Relaxed point defects in Cu3Pt2Sn2In3Hf5 (Cm)

Each is one defect in a periodic cell, named by the atoms that it adds and removes. Nearby atoms may have rearranged, and its site needn't be the most stable one. Unless it was free, the lattice is the bulk crystal's, which may come from another functional.

One Cu vacancy (Cu14Hf25In15Pt10Sn10), relaxed in r2SCAN:
74
Lattice="7.3187 -11.0432 -0.0005 -12.6329 11.0432 9.4176 0 -22.0864 0" pbc="T T T"
Cu -0.004 -17.673 0.004
Cu 0.002 -13.251 0.001
Cu 0.002 -8.835 0.001
Cu -0.004 -4.413 0.004
Cu -0.003 0 0.003
In 2.643 -22.086 0.502
In 2.638 -17.671 0.505
In 2.637 -13.244 0.516
In 2.637 -8.842 0.516
In 2.638 -4.415 0.505
Hf 0.705 -24.288 1.392
Hf 0.705 -19.884 1.392
Hf 0.705 -15.462 1.388
Hf 0.835 -11.043 1.427
Hf 0.705 -6.625 1.388
Cu 3.343 -24.293 1.867
Cu 3.343 -19.88 1.867
Cu 3.337 -15.454 1.866
Cu 3.337 -6.633 1.866
Sn -1.393 0 2.247
Sn -1.379 -17.683 2.263
Sn -1.349 -13.243 2.251
Sn -1.349 -8.843 2.251
Sn -1.379 -4.404 2.263
Hf -3.382 -2.082 3.197
Hf -3.382 2.082 3.197
Hf -3.354 -15.462 3.267
Hf -3.344 -11.043 3.271
Hf -3.354 -6.624 3.267
Pt -0.668 -19.879 3.723
Pt -0.663 -15.46 3.723
Pt -0.658 -11.043 3.718
Pt -0.663 -6.626 3.723
Pt -0.668 -2.207 3.723
In -5.233 -17.692 4.229
In -5.249 -13.251 4.24
In -5.249 -8.835 4.24
In -5.233 -4.394 4.229
In -5.241 0 4.238
Hf 0.032 -26.502 5.148
Hf 0.032 -17.67 5.148
Hf 0.034 -22.086 5.153
Hf 0.034 -13.251 5.159
Hf 0.034 -8.836 5.159
Cu -4.649 -15.467 5.638
Cu -4.643 -11.043 5.645
Cu -4.649 -6.62 5.638
Cu -4.651 -2.204 5.641
Cu -4.651 2.204 5.641
Sn -2.076 -19.879 6.055
Sn -2.065 -15.459 6.075
Sn -2.054 -11.043 6.083
Sn -2.065 -6.628 6.075
Sn -2.076 -2.207 6.055
Hf -4.026 -17.676 7.075
Hf -4.019 -13.254 7.079
Hf -4.019 -8.832 7.079
Hf -4.026 -4.41 7.075
Hf -4.017 0 7.077
Pt -8.654 -11.043 7.494
Pt -8.665 -6.629 7.494
Pt -8.659 -2.201 7.502
Pt -8.659 2.201 7.502
Pt -8.665 6.629 7.494
In -5.94 -19.893 8.023
In -5.932 -15.463 8.014
In -5.916 -11.043 8.038
In -5.932 -6.624 8.014
In -5.94 -2.193 8.023
Hf -7.981 -13.253 8.9
Hf -7.981 -8.834 8.9
Hf -7.99 -4.417 8.907
Hf -7.99 4.417 8.907
Hf -8.054 0 9.004
